Relaxed structures: Fd-3m YPt2(110) on Fm-3m GeTe(110)

2 cells of YPt2(110) on 3 of GeTe(110), with [001] along [1-1-2]; the film is strained by −4.6% and −4.6% in the plane and +4.8% along its normal. The learned potential PET-MAD placed the film on the substrate, for up to three pairs of terminations. DFT then relaxed up to 6 Å on each side of the interface, with the rest of the substrate held and the rest of the film rigid, and the same atoms of each slab alone.

The interface (33 Ge, 40 Pt, 33 Te and 20 Y atoms), relaxed in r2SCAN+rVV10:
126
Lattice="4.2036 5.9447 0 -8.4071 5.9447 0 0 0 50.4" pbc="T T F"
Te 0.003 2.885 7.082
Te -4.201 8.83 7.082
Te 0.002 8.83 7.082
Ge 0.003 0.172 7.375
Ge -4.2 6.117 7.375
Ge 0.003 6.117 7.375
Ge -2.098 3.04 8.97
Ge 2.106 3.04 8.97
Ge -2.098 8.985 8.97
Te -6.303 5.878 9.212
Te -2.099 5.878 9.212
Te 2.104 5.878 9.212
Te 0 2.919 11.413
Te -4.204 8.864 11.413
Te 0 8.864 11.413
Ge 0.002 0.193 11.495
Ge -4.202 6.138 11.495
Ge 0.002 6.138 11.495
Ge -2.102 2.972 13.448
Ge 2.102 2.972 13.448
Te -6.305 5.945 13.448
Te -2.102 5.945 13.448
Te 2.102 5.945 13.448
Ge -2.102 8.917 13.448
Ge 0 0 15.55
Te -4.204 2.972 15.55
Te 0 2.972 15.55
Ge -4.204 5.945 15.55
Ge 0 5.945 15.55
Te -4.204 8.917 15.55
Ge -2.102 2.972 17.652
Ge 2.102 2.972 17.652
Te -6.305 5.945 17.652
Te -2.102 5.945 17.652
Te 2.102 5.945 17.652
Ge -2.102 8.917 17.652
Ge 0 0 19.754
Te -4.204 2.972 19.754
Te 0 2.972 19.754
Ge -4.204 5.945 19.754
Ge 0 5.945 19.754
Te -4.204 8.917 19.754
Ge -2.102 2.972 21.856
Ge 2.102 2.972 21.856
Te -6.305 5.945 21.856
Te -2.102 5.945 21.856
Te 2.102 5.945 21.856
Ge -2.102 8.917 21.856
Ge -0.03 0.1 24.035
Te 0.057 2.94 23.987
Te -4.199 8.877 23.952
Te -0.067 8.877 24.015
Ge -0.193 6.032 24.114
Ge -4.119 6.051 24.073
Ge 2.172 3.11 25.96
Ge -2.129 3.189 25.958
Te -6.306 5.868 26.015
Ge -2.085 9.055 25.997
Te -2.148 5.917 26.115
Te 2.087 5.893 26.075
Te 0.058 8.671 27.999
Te 0.003 2.974 28.105
Ge 2.886 6.544 28.652
Te -4.499 8.883 28.824
Y -6.67 6.449 28.947
Ge -4.414 4.783 29.67
Ge -0.508 5.885 29.936
Y -1.915 3.419 30.443
Pt -4.522 11.168 30.469
Pt 1.695 6.574 30.78
Pt -0.396 8.223 30.759
Pt -2.287 10.015 30.787
Y 1.501 3.573 30.942
Y -3.123 7.02 30.865
Pt -0.277 1.528 32.072
Pt -4.242 4.495 32.268
Pt -4.309 9.294 32.415
Pt -0.331 6.143 32.451
Y -6.825 5.607 33.14
Pt -0.272 3.783 33.518
Y -2.804 2.363 33.554
Pt -4.327 6.881 33.575
Pt -6.512 8.356 33.602
Y 2.431 5.322 33.709
Y -1.799 8.351 33.704
Pt -2.331 5.301 33.884
Pt -0.202 1.589 35.066
Pt -4.533 4.613 35.061
Pt -0.182 5.934 35.167
Pt -4.492 8.944 35.195
Y -1.841 3.764 36.484
Y 1.364 3.837 36.484
Y -6.045 6.736 36.484
Y -2.839 6.809 36.484
Pt 1.865 6.775 36.483
Pt -0.239 8.259 36.488
Pt -2.339 9.747 36.483
Pt -4.442 11.231 36.488
Pt -0.24 1.572 37.899
Pt -4.443 4.545 37.899
Pt -0.235 6.029 37.899
Pt -4.439 9.001 37.899
Y -2.838 2.358 39.291
Pt -0.25 3.8 39.328
Y 2.357 5.245 39.292
Y -7.041 5.33 39.291
Pt -2.343 5.299 39.323
Pt -4.453 6.773 39.328
Y -1.846 8.217 39.292
Pt -6.547 8.272 39.323
Pt -0.285 1.5 40.63
Pt -4.488 4.472 40.63
Pt -0.19 6.099 40.634
Pt -4.393 9.071 40.634
Pt 1.865 6.778 42.121
Pt -0.24 8.26 42.124
Pt -2.339 9.751 42.121
Pt -4.443 11.233 42.124
Y -1.899 3.687 42.249
Y -6.103 6.66 42.249
Y 1.419 3.92 42.251
Y -2.785 6.893 42.251
Pt -0.047 1.852 43.341
Pt -4.25 4.825 43.341
Pt -0.434 5.759 43.347
Pt -4.638 8.732 43.347

The strained slab of Fd-3m YPt2(110) alone (40 Pt and 20 Y atoms), relaxed in r2SCAN+rVV10:
60
Lattice="4.2036 5.9447 0 -8.4071 5.9447 0 0 0 26.88" pbc="T T F"
Y -6.363 6.525 6.908
Y -2.509 6.959 6.905
Y -1.851 3.639 7.611
Y 1.391 3.9 7.614
Pt -2.332 9.713 7.68
Pt 1.872 6.742 7.913
Pt -0.112 8.467 7.891
Pt -4.551 10.961 7.895
Pt -4.298 5.18 8.182
Pt -4.572 8.303 8.181
Pt 0.04 1.566 8.626
Pt -0.502 5.973 8.617
Pt -0.227 3.773 10.123
Pt -2.434 5.114 10.188
Y -6.876 5.383 10.163
Y -1.988 8.1 10.162
Pt -6.43 8.37 10.192
Y -2.916 2.293 10.433
Y 2.459 5.248 10.435
Pt -4.431 6.743 10.445
Pt -0.15 1.601 11.695
Pt -4.432 4.488 11.748
Pt -0.308 5.943 11.696
Pt -4.43 9 11.748
Y -1.833 3.735 13.113
Y 1.373 3.808 13.113
Y -6.036 6.708 13.113
Pt 1.873 6.747 13.112
Y -2.831 6.78 13.113
Pt -0.23 8.23 13.117
Pt -2.331 9.719 13.112
Pt -4.434 11.203 13.117
Pt -0.231 1.544 14.528
Pt -4.435 4.516 14.528
Pt -0.227 6.001 14.528
Pt -4.431 8.973 14.528
Y -2.829 2.329 15.92
Y 2.366 5.217 15.921
Y -7.033 5.302 15.92
Y -1.838 8.189 15.921
Pt -0.241 3.772 15.957
Pt -2.335 5.271 15.952
Pt -4.445 6.745 15.957
Pt -6.538 8.243 15.952
Pt -0.276 1.471 17.259
Pt -4.48 4.444 17.259
Pt -0.181 6.071 17.263
Pt -4.385 9.043 17.263
Pt 1.873 6.75 18.75
Pt -0.231 8.232 18.753
Pt -2.33 9.722 18.75
Pt -4.435 11.204 18.753
Y -1.891 3.659 18.878
Y 1.427 3.892 18.88
Y -6.095 6.631 18.878
Y -2.777 6.864 18.88
Pt -0.039 1.824 19.97
Pt -4.242 4.796 19.97
Pt -0.426 5.731 19.976
Pt -4.63 8.703 19.976

The interface (33 Ge, 40 Pt, 33 Te and 20 Y atoms), relaxed in r2SCAN+rVV10:
126
Lattice="4.2036 5.9447 0 -8.4071 5.9447 0 0 0 50.4" pbc="T T F"
Te 0.003 2.885 7.356
Te -4.201 8.83 7.356
Te 0.002 8.83 7.356
Ge 0.003 0.172 7.649
Ge -4.2 6.117 7.649
Ge 0.003 6.117 7.649
Ge -2.098 3.04 9.243
Ge 2.106 3.04 9.243
Ge -2.098 8.985 9.243
Te -6.303 5.878 9.485
Te -2.099 5.878 9.485
Te 2.104 5.878 9.485
Te 0 2.919 11.686
Te -4.204 8.864 11.686
Te 0 8.864 11.686
Ge 0.002 0.193 11.769
Ge -4.202 6.138 11.769
Ge 0.002 6.138 11.769
Ge -2.102 2.972 13.722
Ge 2.102 2.972 13.722
Te -6.305 5.945 13.722
Te -2.102 5.945 13.722
Te 2.102 5.945 13.722
Ge -2.102 8.917 13.722
Ge 0 0 15.823
Te -4.204 2.972 15.823
Te 0 2.972 15.823
Ge -4.204 5.945 15.823
Ge 0 5.945 15.823
Te -4.204 8.917 15.823
Ge -2.102 2.972 17.925
Ge 2.102 2.972 17.925
Te -6.305 5.945 17.925
Te -2.102 5.945 17.925
Te 2.102 5.945 17.925
Ge -2.102 8.917 17.925
Ge 0 0 20.027
Te -4.204 2.972 20.027
Te 0 2.972 20.027
Ge -4.204 5.945 20.027
Ge 0 5.945 20.027
Te -4.204 8.917 20.027
Ge -2.102 2.972 22.129
Ge 2.102 2.972 22.129
Te -6.305 5.945 22.129
Te -2.102 5.945 22.129
Te 2.102 5.945 22.129
Ge -2.102 8.917 22.129
Ge -0.184 5.838 24.247
Te -4.209 8.93 24.198
Te -4.203 2.994 24.292
Te 0.006 2.998 24.25
Ge -4.131 11.75 24.332
Ge -4.261 5.875 24.418
Te 2.112 5.965 26.21
Ge -2.086 2.821 26.328
Te -2.15 5.94 26.308
Ge -6.428 8.723 26.278
Ge -2.059 8.712 26.264
Te -6.336 5.948 26.414
Te -0.06 8.744 28.347
Ge 3.67 5.914 28.437
Te 0.167 2.95 28.481
Te -4.207 9.003 28.599
Ge 0.192 5.753 28.818
Ge -3.984 5.395 29.015
Pt -2.159 9.544 30.208
Pt -1.778 5.405 30.288
Pt 2.125 6.478 30.289
Pt -6.177 8.336 30.286
Pt -4.127 4.568 31.416
Y -0.355 7.61 31.401
Y -3.654 7.385 31.474
Y -4.583 10.501 31.489
Y 0.582 4.393 31.603
Pt 0.069 1.547 31.709
Pt -2.059 2.997 31.673
Pt -6.296 5.936 31.719
Pt -6.182 8.167 33.041
Pt -1.873 9.629 33.021
Pt -2.119 5.196 33.07
Pt 2.179 6.72 33.056
Y -3.61 2.916 34.42
Pt 2.213 4.467 34.432
Y -7.821 5.902 34.42
Pt 0.072 5.899 34.388
Y -4.604 5.985 34.427
Pt -4.076 8.948 34.384
Y -0.388 2.991 34.461
Pt -1.999 7.425 34.473
Pt -2.005 5.201 35.841
Pt 2.194 6.689 35.841
Pt -6.208 8.173 35.841
Pt -2.009 9.661 35.841
Pt 0.095 1.488 37.253
Pt -2.008 2.972 37.258
Y 0.593 4.422 37.254
Pt -4.109 4.46 37.253
Pt -6.212 5.944 37.258
Y -3.611 7.394 37.254
Y -0.405 7.467 37.255
Y -4.609 10.439 37.255
Pt -2.011 5.197 38.668
Pt 2.203 6.691 38.667
Pt -6.215 8.17 38.668
Pt -2.001 9.664 38.667
Y -3.632 2.888 40.023
Y -0.371 3.041 40.026
Y -7.836 5.86 40.023
Y -4.575 6.013 40.026
Pt 2.204 4.46 40.067
Pt 0.099 5.939 40.066
Pt -1.999 7.432 40.067
Pt -4.105 8.911 40.066
Pt -1.796 5.499 41.888
Pt 1.97 6.366 41.916
Pt -5.999 8.472 41.888
Pt -2.234 9.339 41.916
Pt 0.089 1.471 42.479
Pt -2.009 2.963 42.477
Pt -4.115 4.443 42.479
Pt -6.213 5.935 42.477
Y 0.49 4.268 43.071
Y -3.713 7.24 43.071
Y -0.312 7.591 43.064
Y -4.516 10.564 43.064

The strained slab of Fd-3m YPt2(110) alone (40 Pt and 20 Y atoms), relaxed in r2SCAN+rVV10:
60
Lattice="4.2036 5.9447 0 -8.4071 5.9447 0 0 0 25.92" pbc="T T F"
Pt -1.776 5.53 6.625
Pt 1.964 6.363 6.624
Pt -5.98 8.502 6.625
Pt -2.239 9.335 6.624
Pt 0.095 1.488 7.739
Pt -2.007 2.973 7.743
Pt -4.109 4.46 7.739
Pt -6.211 5.946 7.743
Y 0.539 4.346 7.802
Y -3.665 7.319 7.802
Y -0.351 7.546 7.801
Y -4.554 10.519 7.801
Pt -2.095 5.081 9.306
Pt 2.285 6.809 9.306
Pt -6.299 8.054 9.306
Pt -1.919 9.782 9.306
Pt 2.19 4.459 10.609
Pt 0.093 5.952 10.603
Pt -2.014 7.431 10.609
Pt -4.111 8.924 10.603
Y -3.61 2.939 10.718
Y -0.408 3.009 10.717
Y -7.814 5.912 10.718
Y -4.611 5.982 10.717
Pt -2.004 5.201 12.072
Pt 2.195 6.689 12.072
Pt -6.208 8.174 12.072
Pt -2.009 9.662 12.072
Pt 0.096 1.489 13.484
Pt -2.008 2.972 13.489
Y 0.594 4.422 13.485
Pt -4.108 4.461 13.484
Pt -6.211 5.945 13.489
Y -3.61 7.395 13.485
Y -0.405 7.467 13.485
Y -4.608 10.44 13.485
Pt -2.01 5.198 14.899
Pt 2.203 6.692 14.898
Pt -6.214 8.17 14.899
Pt -2.001 9.665 14.898
Y -3.631 2.889 16.253
Y -0.371 3.042 16.257
Pt 2.205 4.46 16.298
Y -7.835 5.861 16.253
Pt 0.099 5.939 16.296
Y -4.574 6.014 16.257
Pt -1.999 7.433 16.298
Pt -4.105 8.912 16.296
Pt -1.795 5.5 18.119
Pt 1.97 6.367 18.147
Pt -5.999 8.473 18.119
Pt -2.233 9.339 18.147
Pt 0.089 1.471 18.709
Pt -2.009 2.964 18.707
Pt -4.114 4.444 18.709
Pt -6.212 5.936 18.707
Y 0.491 4.269 19.301
Y -3.713 7.241 19.301
Y -0.312 7.592 19.295
Y -4.516 10.565 19.295

The interface (33 Ge, 40 Pt, 33 Te and 20 Y atoms), relaxed in r2SCAN+rVV10:
126
Lattice="4.2036 5.9447 0 -8.4071 5.9447 0 0 0 50.4" pbc="T T F"
Te 0.003 2.885 6.939
Te -4.201 8.83 6.939
Te 0.002 8.83 6.939
Ge 0.003 0.172 7.232
Ge -4.2 6.117 7.232
Ge 0.003 6.117 7.232
Ge -2.098 3.04 8.827
Ge 2.106 3.04 8.827
Ge -2.098 8.985 8.827
Te -6.303 5.878 9.069
Te -2.099 5.878 9.069
Te 2.104 5.878 9.069
Te 0 2.919 11.27
Te -4.204 8.864 11.27
Te 0 8.864 11.27
Ge 0.002 0.193 11.352
Ge -4.202 6.138 11.352
Ge 0.002 6.138 11.352
Ge -2.102 2.972 13.305
Ge 2.102 2.972 13.305
Te -6.305 5.945 13.305
Te -2.102 5.945 13.305
Te 2.102 5.945 13.305
Ge -2.102 8.917 13.305
Ge 0 0 15.407
Te -4.204 2.972 15.407
Te 0 2.972 15.407
Ge -4.204 5.945 15.407
Ge 0 5.945 15.407
Te -4.204 8.917 15.407
Ge -2.102 2.972 17.509
Ge 2.102 2.972 17.509
Te -6.305 5.945 17.509
Te -2.102 5.945 17.509
Te 2.102 5.945 17.509
Ge -2.102 8.917 17.509
Ge 0 0 19.611
Te -4.204 2.972 19.611
Te 0 2.972 19.611
Ge -4.204 5.945 19.611
Ge 0 5.945 19.611
Te -4.204 8.917 19.611
Ge -2.102 2.972 21.712
Ge 2.102 2.972 21.712
Te -6.305 5.945 21.712
Te -2.102 5.945 21.712
Te 2.102 5.945 21.712
Ge -2.102 8.917 21.712
Te -4.201 2.983 23.761
Te 0.001 2.982 23.807
Ge -4.166 5.782 23.808
Te -4.224 8.921 23.775
Ge -4.17 11.746 23.762
Ge 0.046 5.82 23.944
Te -6.266 5.995 25.755
Ge -6.269 8.755 25.838
Ge -2.053 2.799 25.884
Te 2.128 5.933 25.946
Ge -2.113 8.671 25.891
Te -2.07 5.91 25.991
Ge 0.109 5.522 27.827
Te -0.024 2.797 27.946
Te -4.284 3.054 27.897
Te -4.116 9.21 28
Y -6.053 5.405 28.713
Ge -2.668 5.44 29.262
Pt -4.071 7.397 29.799
Y -2.504 1.856 30.005
Ge -0.033 0.315 30.136
Pt 0.062 5.542 30.225
Y 2.675 3.916 31.024
Pt -4.526 5.01 31.059
Y -1.633 7.812 31.136
Pt -0.027 2.595 31.207
Pt -6.327 6.947 31.204
Pt -2.023 4.339 31.397
Pt -0.039 0.176 32.619
Pt -4.153 7.35 32.647
Pt -3.942 3.113 32.764
Pt 0.21 4.662 32.798
Y -5.901 5.144 33.629
Y -1.488 2.304 33.837
Pt -4.229 9.717 33.857
Y -6.705 8.333 34.046
Pt -2.006 8.315 34.007
Y -2.523 5.428 34.075
Pt 2.229 5.395 34.277
Pt 0.103 6.847 34.256
Pt -8.15 6.016 35.445
Pt -4.145 3.165 35.532
Pt 0.092 4.545 35.481
Pt -4.072 7.614 35.483
Pt 0.147 2.386 36.9
Pt -1.953 3.875 36.895
Pt -4.056 5.359 36.9
Pt -6.156 6.847 36.895
Y -1.455 6.809 36.896
Y 1.75 6.881 36.896
Y -5.659 9.781 36.896
Y -2.453 9.854 36.896
Pt 0.172 4.65 38.223
Pt -4.032 7.622 38.223
Pt -4.024 3.169 38.363
Pt -8.228 6.142 38.363
Y -2.474 5.367 39.646
Y -6.678 8.34 39.646
Pt 2.244 5.362 39.68
Pt 0.124 6.838 39.68
Pt -1.96 8.335 39.68
Pt -4.08 9.811 39.68
Y -1.517 2.264 39.777
Y -5.721 5.237 39.777
Pt 0.099 4.541 40.967
Pt -4.105 7.514 40.967
Pt -0.098 8.727 41.532
Pt -4.301 11.699 41.532
Pt 0.095 2.285 42.314
Pt -2.027 3.784 42.313
Pt -4.108 5.257 42.314
Pt -6.231 6.756 42.313
Y -1.579 6.626 42.669
Y -5.783 9.598 42.669
Y 1.795 6.938 42.854
Y -2.409 9.911 42.854
Pt 0.284 4.805 43.664
Pt -3.919 7.777 43.664

The strained slab of Fd-3m YPt2(110) alone (40 Pt and 20 Y atoms), relaxed in r2SCAN+rVV10:
60
Lattice="4.2036 5.9447 0 -8.4071 5.9447 0 0 0 26.88" pbc="T T F"
Pt -3.817 7.921 6.617
Pt 0.327 4.868 6.801
Y -2.256 10.122 6.887
Pt -4.019 5.382 7.732
Pt -6.151 6.873 7.701
Y -1.562 6.776 7.787
Y 1.794 6.942 7.832
Y -5.652 9.662 7.785
Pt 0.134 2.321 8.088
Pt -2.008 3.825 8.08
Pt -0.216 8.963 8.705
Pt -4.041 11.664 8.698
Pt 0.112 4.573 9.417
Pt -4.15 7.482 9.371
Y -5.776 5.183 10.249
Pt 2.342 5.513 10.49
Pt 0.213 6.983 10.5
Y -1.432 2.413 10.724
Pt -1.954 8.329 10.664
Pt -4.103 9.829 10.67
Y -2.494 5.435 10.77
Y -6.632 8.357 10.774
Pt -4.019 3.233 12.004
Pt -8.192 6.181 12.009
Pt 0.278 4.803 12.088
Pt -3.99 7.691 12.131
Pt 0.208 2.486 13.483
Pt -1.892 3.975 13.478
Pt -3.995 5.458 13.483
Pt -6.096 6.947 13.478
Y -1.394 6.908 13.48
Y 1.811 6.981 13.48
Y -5.598 9.881 13.48
Y -2.393 9.954 13.48
Pt 0.232 4.75 14.806
Pt -3.971 7.722 14.806
Pt -3.963 3.269 14.947
Pt -8.167 6.242 14.947
Y -2.413 5.467 16.23
Y -6.617 8.44 16.23
Pt 2.304 5.462 16.264
Pt 0.185 6.938 16.264
Pt -1.899 8.434 16.264
Pt -4.019 9.911 16.264
Y -1.456 2.364 16.361
Y -5.66 5.336 16.361
Pt 0.16 4.641 17.55
Pt -4.044 7.614 17.55
Pt -0.037 8.827 18.115
Pt -4.24 11.799 18.115
Pt 0.156 2.385 18.897
Pt -1.967 3.884 18.896
Pt -4.047 5.357 18.897
Pt -6.17 6.856 18.896
Y -1.518 6.726 19.252
Y -5.722 9.698 19.252
Y 1.855 7.038 19.438
Y -2.348 10.011 19.438
Pt 0.345 4.905 20.248
Pt -3.859 7.877 20.248
